Relaxed structures: La4ZnAs4O

Biaxial strain was applied to La4ZnAs4O in the (001) plane. Positive strain is tensile. Indices refer to the conventional cell of the ordered crystal (P-43m). The atoms and the rest of the lattice relaxed, so that the only stress is the imposed one.

La4ZnAs4O (P-43m), relaxed in PBEsol (VASP):
{"group": "P-43m", "cell": {"a": 6.253}, "sites": [["As", "4e", 0.2734, 0.2734, 0.7266], ["La", "4e", 0.2201, 0.2201, 0.2201], ["O", "1a", 0, 0, 0], ["Zn", "1b", 0.5, 0.5, 0.5]]}

La4ZnAs4O (P-43m), -3% biaxial strain in the (001) plane, relaxed in PBEsol (VASP):
{"group": "P-42m", "cell": {"a": 6.066, "c": 6.415}, "sites": [["As", "4n", 0.2718, 0.2718, 0.7248], ["La", "4n", 0.2229, 0.2229, 0.2176], ["O", "1a", 0, 0, 0], ["Zn", "1b", 0.5, 0.5, 0.5]]}

La4ZnAs4O (P-43m), -1.5% biaxial strain in the (001) plane, relaxed in PBEsol (VASP):
{"group": "P-42m", "cell": {"a": 6.159, "c": 6.328}, "sites": [["As", "4n", 0.2727, 0.2727, 0.726], ["La", "4n", 0.2215, 0.2215, 0.2192], ["O", "1a", 0, 0, 0], ["Zn", "1b", 0.5, 0.5, 0.5]]}

La4ZnAs4O (P-43m), +1.5% biaxial strain in the (001) plane, relaxed in PBEsol (VASP):
{"group": "P-42m", "cell": {"a": 6.347, "c": 6.187}, "sites": [["As", "4n", 0.274, 0.274, 0.7268], ["La", "4n", 0.2188, 0.2188, 0.2206], ["O", "1a", 0, 0, 0], ["Zn", "1b", 0.5, 0.5, 0.5]]}

La4ZnAs4O (P-43m), +3% biaxial strain in the (001) plane, relaxed in PBEsol (VASP):
{"group": "P-42m", "cell": {"a": 6.441, "c": 6.131}, "sites": [["As", "4n", 0.2745, 0.2745, 0.7267], ["La", "4n", 0.2175, 0.2175, 0.2208], ["O", "1a", 0, 0, 0], ["Zn", "1b", 0.5, 0.5, 0.5]]}

La4ZnAs4O (P-43m), +3% biaxial strain in the (001) plane, other dimensions held, relaxed in PBEsol (VASP):
{"group": "P-42m", "cell": {"a": 6.441, "c": 6.253}, "sites": [["As", "4n", 0.2744, 0.2744, 0.7261], ["La", "4n", 0.2172, 0.2172, 0.2192], ["O", "1a", 0, 0, 0], ["Zn", "1b", 0.5, 0.5, 0.5]]}
